Relaxed structures from a DFT study of CO adsorbed on Mo(110) precovered with 11.4 O per nm²

They can include metastable forms and reference structures, such as a clean host or a free molecule. Learned potentials proposed many of the starting structures, and made any amorphous part.

A slab (CMo100O21), relaxed in rev-vdW-DF2 with the first 50 atoms held:
122
Lattice="13.6343 0 0 -4.5448 12.8545 0 0 0 22.5" pbc="T T F"
Mo 0 0 6
Mo 2.727 0 6
Mo 5.454 0 6
Mo 8.181 0 6
Mo 10.907 0 6
Mo -0.909 2.571 6
Mo 1.818 2.571 6
Mo 4.545 2.571 6
Mo 7.272 2.571 6
Mo 9.998 2.571 6
Mo -1.818 5.142 6
Mo 0.909 5.142 6
Mo 3.636 5.142 6
Mo 6.363 5.142 6
Mo 9.089 5.142 6
Mo -2.727 7.713 6
Mo 0 7.713 6
Mo 2.727 7.713 6
Mo 5.454 7.713 6
Mo 8.181 7.713 6
Mo -3.636 10.284 6
Mo -0.909 10.284 6
Mo 1.818 10.284 6
Mo 4.545 10.284 6
Mo 7.272 10.284 6
Mo 0.909 1.286 8.226
Mo 3.636 1.286 8.226
Mo 6.363 1.286 8.226
Mo 9.089 1.286 8.226
Mo 11.816 1.286 8.226
Mo 0 3.856 8.226
Mo 2.727 3.856 8.226
Mo 5.454 3.856 8.226
Mo 8.181 3.856 8.226
Mo 10.907 3.856 8.226
Mo -0.909 6.427 8.226
Mo 1.818 6.427 8.226
Mo 4.545 6.427 8.226
Mo 7.272 6.427 8.226
Mo 9.999 6.427 8.226
Mo -1.818 8.998 8.226
Mo 0.909 8.998 8.226
Mo 3.636 8.998 8.226
Mo 6.363 8.998 8.226
Mo 9.089 8.998 8.226
Mo -2.727 11.569 8.226
Mo 0 11.569 8.226
Mo 2.727 11.569 8.226
Mo 5.454 11.569 8.226
Mo 8.181 11.569 8.226
Mo 2.724 0.049 10.43
Mo 10.026 2.474 10.442
Mo 1.817 2.62 10.441
Mo -1.804 5.116 10.428
Mo -0.013 7.753 10.447
Mo -3.589 10.257 10.448
Mo -0.917 10.325 10.431
Mo -4.487 12.814 10.432
Mo 5.449 0.001 10.483
Mo -0.859 2.546 10.481
Mo 7.281 2.528 10.463
Mo 4.549 2.588 10.47
Mo 6.378 5.108 10.466
Mo 9.125 5.053 10.454
Mo 0.88 5.185 10.501
Mo 3.638 5.165 10.462
Mo 8.227 7.628 10.463
Mo -2.676 7.679 10.454
Mo 2.728 7.724 10.472
Mo 5.481 7.679 10.47
Mo 4.57 10.249 10.466
Mo 7.318 10.206 10.462
Mo 1.815 10.287 10.477
Mo 3.653 12.811 10.465
Mo 6.428 12.776 10.475
Mo 12.012 0.951 12.636
Mo 3.694 1.426 12.648
Mo 10.952 3.444 12.647
Mo 9.205 1.086 12.712
Mo 6.471 1.262 12.728
Mo 1.016 1.534 12.695
Mo 8.269 3.663 12.719
Mo 5.545 3.84 12.726
Mo 2.771 4.028 12.683
Mo -0.12 4.095 12.727
Mo 10.138 6.009 12.673
Mo 7.404 6.238 12.722
Mo 4.647 6.405 12.724
Mo 1.863 6.608 12.665
Mo 9.226 8.582 12.677
Mo 6.499 8.818 12.723
Mo 3.753 8.986 12.71
Mo 0.909 9.178 12.673
Mo -1.825 9.259 12.659
Mo 8.34 11.15 12.662
Mo 5.599 11.402 12.729
Mo 2.841 11.552 12.718
Mo 0.001 11.724 12.669
Mo -2.714 11.841 12.667
Mo -0.85 6.734 12.815
O 0.059 0 13.637
O -3.53 10.232 13.648
O -1.741 4.963 13.666
O -2.673 7.652 13.66
O 1.233 3.175 13.822
O 10.611 0.191 13.868
O 7.763 0.311 13.931
O 4.955 0.451 13.864
O 9.618 2.704 13.911
O 6.835 2.876 13.931
O 4.044 3.003 13.866
O 8.726 5.274 13.911
O 5.94 5.454 13.921
O 3.12 5.653 13.891
O 7.831 7.852 13.918
O 5.041 8.032 13.912
O 2.238 8.239 13.852
O 6.934 10.439 13.91
O 4.143 10.611 13.913
O 1.315 10.771 13.857
C -0.026 6.888 14.692
O 0.279 6.945 15.801

A slab (CMo100O21), relaxed in rev-vdW-DF2 with the first 50 atoms held:
122
Lattice="13.6343 0 0 -4.5448 12.8545 0 0 0 22.5" pbc="T T F"
Mo 0 0 6
Mo 2.727 0 6
Mo 5.454 0 6
Mo 8.181 0 6
Mo 10.907 0 6
Mo -0.909 2.571 6
Mo 1.818 2.571 6
Mo 4.545 2.571 6
Mo 7.272 2.571 6
Mo 9.998 2.571 6
Mo -1.818 5.142 6
Mo 0.909 5.142 6
Mo 3.636 5.142 6
Mo 6.363 5.142 6
Mo 9.089 5.142 6
Mo -2.727 7.713 6
Mo 0 7.713 6
Mo 2.727 7.713 6
Mo 5.454 7.713 6
Mo 8.181 7.713 6
Mo -3.636 10.284 6
Mo -0.909 10.284 6
Mo 1.818 10.284 6
Mo 4.545 10.284 6
Mo 7.272 10.284 6
Mo 0.909 1.286 8.226
Mo 3.636 1.286 8.226
Mo 6.363 1.286 8.226
Mo 9.089 1.286 8.226
Mo 11.816 1.286 8.226
Mo 0 3.856 8.226
Mo 2.727 3.856 8.226
Mo 5.454 3.856 8.226
Mo 8.181 3.856 8.226
Mo 10.907 3.856 8.226
Mo -0.909 6.427 8.226
Mo 1.818 6.427 8.226
Mo 4.545 6.427 8.226
Mo 7.272 6.427 8.226
Mo 9.999 6.427 8.226
Mo -1.818 8.998 8.226
Mo 0.909 8.998 8.226
Mo 3.636 8.998 8.226
Mo 6.363 8.998 8.226
Mo 9.089 8.998 8.226
Mo -2.727 11.569 8.226
Mo 0 11.569 8.226
Mo 2.727 11.569 8.226
Mo 5.454 11.569 8.226
Mo 8.181 11.569 8.226
Mo 8.186 0.029 10.43
Mo -0.87 2.477 10.448
Mo 6.367 5.165 10.446
Mo 2.718 7.773 10.444
Mo 1.798 10.346 10.429
Mo -1.779 12.805 10.445
Mo 5.457 0.055 10.453
Mo 1.871 2.529 10.491
Mo 10.02 2.543 10.464
Mo 4.529 2.612 10.469
Mo 7.28 2.584 10.472
Mo -1.776 5.059 10.461
Mo 0.955 5.119 10.463
Mo 9.107 5.109 10.464
Mo 3.627 5.176 10.479
Mo -2.684 7.627 10.462
Mo 0.041 7.692 10.454
Mo 5.452 7.715 10.47
Mo 8.196 7.678 10.466
Mo -3.596 10.19 10.462
Mo 7.289 10.233 10.461
Mo -0.866 10.258 10.456
Mo 4.54 10.297 10.462
Mo 9.125 12.749 10.453
Mo 6.374 12.813 10.465
Mo 3.633 9.138 12.576
Mo 1.055 0.844 12.667
Mo 11.942 1.1 12.719
Mo 9.174 1.257 12.697
Mo 6.409 1.402 12.663
Mo 0.109 3.427 12.655
Mo 11.011 3.664 12.722
Mo 8.277 3.844 12.722
Mo 5.529 4.019 12.66
Mo -0.792 6.009 12.682
Mo 10.116 6.244 12.723
Mo 7.363 6.41 12.713
Mo 4.537 6.581 12.663
Mo 1.779 6.732 12.668
Mo -1.675 8.58 12.678
Mo 9.197 8.808 12.726
Mo 6.414 9.011 12.721
Mo 0.903 9.317 12.681
Mo -2.577 11.147 12.674
Mo 8.314 11.378 12.719
Mo 5.573 11.576 12.656
Mo 2.731 11.67 12.738
Mo -0.023 11.905 12.676
Mo 3.624 1.619 12.81
Mo 2.64 4.206 12.834
O 0.102 7.66 13.645
O -0.811 10.24 13.646
O 1.672 2.501 13.707
O 0.992 5.094 13.673
O -1.705 12.816 13.667
O 4.072 3.276 13.848
O 4.873 8.216 13.835
O 13.27 0.138 13.908
O 10.466 0.295 13.89
O 7.705 0.482 13.878
O 12.341 2.705 13.913
O 9.569 2.87 13.914
O 6.785 2.999 13.855
O 11.45 5.279 13.916
O 8.656 5.46 13.918
O 5.83 5.659 13.864
O 10.545 7.859 13.915
O 7.726 8.042 13.908
O 9.644 10.431 13.91
O 6.805 10.631 13.899
C 2.669 10.515 14.425
O 2.538 10.032 15.484

A slab (CMo100O21), relaxed in rev-vdW-DF2 with the first 50 atoms held:
122
Lattice="13.6343 0 0 -4.5448 12.8545 0 0 0 22.5" pbc="T T F"
Mo 0 0 6
Mo 2.727 0 6
Mo 5.454 0 6
Mo 8.181 0 6
Mo 10.907 0 6
Mo -0.909 2.571 6
Mo 1.818 2.571 6
Mo 4.545 2.571 6
Mo 7.272 2.571 6
Mo 9.998 2.571 6
Mo -1.818 5.142 6
Mo 0.909 5.142 6
Mo 3.636 5.142 6
Mo 6.363 5.142 6
Mo 9.089 5.142 6
Mo -2.727 7.713 6
Mo 0 7.713 6
Mo 2.727 7.713 6
Mo 5.454 7.713 6
Mo 8.181 7.713 6
Mo -3.636 10.284 6
Mo -0.909 10.284 6
Mo 1.818 10.284 6
Mo 4.545 10.284 6
Mo 7.272 10.284 6
Mo 0.909 1.286 8.226
Mo 3.636 1.286 8.226
Mo 6.363 1.286 8.226
Mo 9.089 1.286 8.226
Mo 11.816 1.286 8.226
Mo 0 3.856 8.226
Mo 2.727 3.856 8.226
Mo 5.454 3.856 8.226
Mo 8.181 3.856 8.226
Mo 10.907 3.856 8.226
Mo -0.909 6.427 8.226
Mo 1.818 6.427 8.226
Mo 4.545 6.427 8.226
Mo 7.272 6.427 8.226
Mo 9.999 6.427 8.226
Mo -1.818 8.998 8.226
Mo 0.909 8.998 8.226
Mo 3.636 8.998 8.226
Mo 6.363 8.998 8.226
Mo 9.089 8.998 8.226
Mo -2.727 11.569 8.226
Mo 0 11.569 8.226
Mo 2.727 11.569 8.226
Mo 5.454 11.569 8.226
Mo 8.181 11.569 8.226
Mo 10.023 2.47 10.442
Mo -1.806 5.114 10.428
Mo -0.012 7.755 10.448
Mo -3.609 10.264 10.441
Mo -4.499 12.805 10.44
Mo 5.443 0.007 10.461
Mo 2.714 0.057 10.455
Mo -0.856 2.541 10.484
Mo 7.273 2.534 10.462
Mo 1.83 2.614 10.46
Mo 4.539 2.599 10.451
Mo 6.376 5.12 10.461
Mo 9.12 5.055 10.454
Mo 0.882 5.185 10.503
Mo 3.639 5.168 10.458
Mo 8.222 7.634 10.463
Mo -2.677 7.692 10.458
Mo 2.725 7.725 10.476
Mo 5.476 7.684 10.474
Mo 7.312 10.206 10.466
Mo -0.921 10.344 10.451
Mo 1.828 10.28 10.461
Mo 4.564 10.252 10.468
Mo 3.655 12.81 10.456
Mo 6.421 12.774 10.474
Mo 12.006 0.951 12.65
Mo 6.46 1.299 12.65
Mo 10.955 3.446 12.636
Mo -1.859 9.233 12.649
Mo 8.34 11.197 12.649
Mo 0.01 11.664 12.59
Mo 9.203 1.104 12.71
Mo 0.938 1.577 12.698
Mo 8.271 3.691 12.719
Mo 5.536 3.861 12.71
Mo 2.785 4.012 12.675
Mo -0.139 4.121 12.74
Mo 10.134 6.017 12.675
Mo 7.396 6.251 12.721
Mo 4.638 6.416 12.726
Mo 1.864 6.6 12.656
Mo 9.205 8.594 12.674
Mo 6.485 8.84 12.734
Mo 3.744 9.002 12.709
Mo 0.893 9.155 12.68
Mo 5.578 11.411 12.731
Mo 2.777 11.59 12.719
Mo -2.699 11.828 12.697
Mo 3.744 1.4 12.758
Mo -0.857 6.73 12.826
O 0.036 0.04 13.67
O 11.866 4.973 13.682
O -2.684 7.645 13.672
O -3.554 10.225 13.653
O 1.228 3.196 13.816
O 2.228 8.236 13.846
O 10.579 0.209 13.875
O 7.702 0.36 13.897
O 9.609 2.727 13.909
O 6.812 2.862 13.894
O 4.078 2.98 13.891
O 8.721 5.288 13.916
O 5.935 5.464 13.921
O 3.106 5.639 13.887
O 7.819 7.862 13.92
O 5.028 8.043 13.916
O 6.917 10.459 13.912
O 4.102 10.637 13.902
O 1.276 10.773 13.864
O -1.26 12.667 13.881
C -0.023 6.865 14.698
O 0.294 6.911 15.805

A slab (CMo100O21), relaxed in rev-vdW-DF2 with the first 50 atoms held:
122
Lattice="13.6343 0 0 -4.5448 12.8545 0 0 0 22.5" pbc="T T F"
Mo 0 0 6
Mo 2.727 0 6
Mo 5.454 0 6
Mo 8.181 0 6
Mo 10.907 0 6
Mo -0.909 2.571 6
Mo 1.818 2.571 6
Mo 4.545 2.571 6
Mo 7.272 2.571 6
Mo 9.998 2.571 6
Mo -1.818 5.142 6
Mo 0.909 5.142 6
Mo 3.636 5.142 6
Mo 6.363 5.142 6
Mo 9.089 5.142 6
Mo -2.727 7.713 6
Mo 0 7.713 6
Mo 2.727 7.713 6
Mo 5.454 7.713 6
Mo 8.181 7.713 6
Mo -3.636 10.284 6
Mo -0.909 10.284 6
Mo 1.818 10.284 6
Mo 4.545 10.284 6
Mo 7.272 10.284 6
Mo 0.909 1.286 8.226
Mo 3.636 1.286 8.226
Mo 6.363 1.286 8.226
Mo 9.089 1.286 8.226
Mo 11.816 1.286 8.226
Mo 0 3.856 8.226
Mo 2.727 3.856 8.226
Mo 5.454 3.856 8.226
Mo 8.181 3.856 8.226
Mo 10.907 3.856 8.226
Mo -0.909 6.427 8.226
Mo 1.818 6.427 8.226
Mo 4.545 6.427 8.226
Mo 7.272 6.427 8.226
Mo 9.999 6.427 8.226
Mo -1.818 8.998 8.226
Mo 0.909 8.998 8.226
Mo 3.636 8.998 8.226
Mo 6.363 8.998 8.226
Mo 9.089 8.998 8.226
Mo -2.727 11.569 8.226
Mo 0 11.569 8.226
Mo 2.727 11.569 8.226
Mo 5.454 11.569 8.226
Mo 8.181 11.569 8.226
Mo 7.279 2.592 10.444
Mo 0.957 5.106 10.439
Mo 3.63 5.192 10.427
Mo 10.936 7.62 10.446
Mo 2.736 7.782 10.413
Mo -0.892 10.229 10.417
Mo 10.024 10.184 10.435
Mo 5.434 0.037 10.471
Mo 8.185 0.012 10.473
Mo -0.869 2.484 10.458
Mo 1.856 2.543 10.458
Mo 10.026 2.537 10.467
Mo 4.533 2.603 10.475
Mo -1.759 5.064 10.475
Mo 6.36 5.143 10.474
Mo 9.113 5.099 10.464
Mo 0.052 7.673 10.484
Mo 5.464 7.726 10.467
Mo 8.191 7.666 10.461
Mo 7.286 10.245 10.46
Mo 1.794 10.336 10.491
Mo 4.552 10.308 10.455
Mo -4.506 12.762 10.451
Mo -1.767 12.816 10.481
Mo 6.382 12.818 10.464
Mo 4.62 6.572 12.641
Mo 1.923 6.783 12.641
Mo -2.596 11.137 12.64
Mo 1.022 0.851 12.656
Mo 11.925 1.081 12.721
Mo 9.197 1.272 12.722
Mo 6.439 1.456 12.664
Mo 0.119 3.405 12.69
Mo 11.04 3.68 12.725
Mo 8.286 3.818 12.712
Mo 5.482 4.016 12.671
Mo 2.777 4.14 12.682
Mo -0.76 6.073 12.673
Mo 10.089 6.237 12.714
Mo 7.389 6.405 12.723
Mo -1.75 8.585 12.652
Mo 9.182 8.804 12.712
Mo 6.461 8.979 12.723
Mo 3.704 9.164 12.672
Mo 8.3 11.376 12.713
Mo 5.553 11.536 12.72
Mo 2.781 11.719 12.661
Mo 3.554 1.636 12.823
Mo 0.801 9.321 12.755
Mo -0.039 11.935 12.813
C 0.955 5.143 13.561
O -0.796 10.213 13.635
O 1.89 2.508 13.683
O -1.928 12.765 13.702
O 2.144 8.405 13.824
O 13.252 0.127 13.915
O 10.476 0.297 13.921
O 7.701 0.449 13.862
O 4.987 0.723 13.859
O 12.355 2.696 13.92
O 9.583 2.886 13.919
O 6.767 3.075 13.877
O 11.471 5.327 13.883
O 8.662 5.436 13.925
O 5.872 5.603 13.862
O 10.533 7.854 13.908
O 7.751 8.017 13.929
O 4.967 8.148 13.867
O 9.629 10.415 13.893
O 6.848 10.591 13.919
O 4.036 10.78 13.888
O 1.995 5.292 14.364

A slab (Mo100O20), relaxed in rev-vdW-DF2 with the first 50 atoms held:
120
Lattice="13.6343 0 0 -4.5448 12.8545 0 0 0 22.5" pbc="T T F"
Mo 0 0 6
Mo 2.727 0 6
Mo 5.454 0 6
Mo 8.181 0 6
Mo 10.907 0 6
Mo -0.909 2.571 6
Mo 1.818 2.571 6
Mo 4.545 2.571 6
Mo 7.272 2.571 6
Mo 9.998 2.571 6
Mo -1.818 5.142 6
Mo 0.909 5.142 6
Mo 3.636 5.142 6
Mo 6.363 5.142 6
Mo 9.089 5.142 6
Mo -2.727 7.713 6
Mo 0 7.713 6
Mo 2.727 7.713 6
Mo 5.454 7.713 6
Mo 8.181 7.713 6
Mo -3.636 10.284 6
Mo -0.909 10.284 6
Mo 1.818 10.284 6
Mo 4.545 10.284 6
Mo 7.272 10.284 6
Mo 0.909 1.286 8.226
Mo 3.636 1.286 8.226
Mo 6.363 1.286 8.226
Mo 9.089 1.286 8.226
Mo 11.816 1.286 8.226
Mo 0 3.856 8.226
Mo 2.727 3.856 8.226
Mo 5.454 3.856 8.226
Mo 8.181 3.856 8.226
Mo 10.907 3.856 8.226
Mo -0.909 6.427 8.226
Mo 1.818 6.427 8.226
Mo 4.545 6.427 8.226
Mo 7.272 6.427 8.226
Mo 9.999 6.427 8.226
Mo -1.818 8.998 8.226
Mo 0.909 8.998 8.226
Mo 3.636 8.998 8.226
Mo 6.363 8.998 8.226
Mo 9.089 8.998 8.226
Mo -2.727 11.569 8.226
Mo 0 11.569 8.226
Mo 2.727 11.569 8.226
Mo 5.454 11.569 8.226
Mo 8.181 11.569 8.226
Mo 1.873 2.544 10.444
Mo 7.287 2.587 10.45
Mo 0.961 5.115 10.427
Mo 3.65 5.179 10.413
Mo 10.921 7.632 10.441
Mo 2.717 7.739 10.442
Mo -0.895 10.235 10.411
Mo 10.02 10.201 10.44
Mo 5.441 0.025 10.483
Mo 8.188 0.007 10.477
Mo -0.841 2.517 10.478
Mo 10.036 2.548 10.467
Mo 4.557 2.59 10.458
Mo -1.759 5.08 10.475
Mo 6.367 5.144 10.478
Mo 9.113 5.109 10.463
Mo 0.037 7.686 10.463
Mo 5.45 7.724 10.472
Mo 8.182 7.676 10.462
Mo 1.787 10.313 10.51
Mo 4.54 10.296 10.47
Mo 7.281 10.256 10.466
Mo -4.504 12.787 10.455
Mo -1.759 12.816 10.475
Mo 6.39 12.83 10.472
Mo 1.042 0.895 12.634
Mo 0.205 3.609 12.641
Mo 2.831 4.064 12.62
Mo 1.853 6.5 12.618
Mo 4.606 6.538 12.647
Mo -1.785 8.614 12.63
Mo -2.602 11.157 12.644
Mo 11.953 1.147 12.736
Mo 9.209 1.28 12.719
Mo 6.444 1.449 12.689
Mo 11.053 3.701 12.723
Mo 8.302 3.828 12.717
Mo 5.496 3.998 12.675
Mo -0.78 6.143 12.652
Mo 10.087 6.245 12.714
Mo 7.372 6.409 12.726
Mo 9.161 8.82 12.71
Mo 6.441 8.982 12.723
Mo 3.644 9.125 12.703
Mo 0.792 9.176 12.743
Mo 8.303 11.41 12.716
Mo 5.558 11.548 12.721
Mo 2.791 11.701 12.667
Mo 3.609 1.579 12.773
Mo 0.013 11.894 12.816
O -0.74 10.178 13.622
O 1.869 2.599 13.66
O -1.948 12.794 13.687
O 2.122 8.16 13.759
O 13.269 0.171 13.908
O 10.506 0.319 13.912
O 7.723 0.44 13.867
O 5.013 0.655 13.887
O 12.459 2.795 13.87
O 9.606 2.9 13.924
O 6.786 3.068 13.89
O 11.515 5.356 13.881
O 8.666 5.457 13.929
O 5.874 5.588 13.87
O 10.514 7.873 13.904
O 7.733 8.022 13.928
O 4.948 8.121 13.864
O 9.619 10.436 13.892
O 6.848 10.603 13.913
O 4.046 10.746 13.884
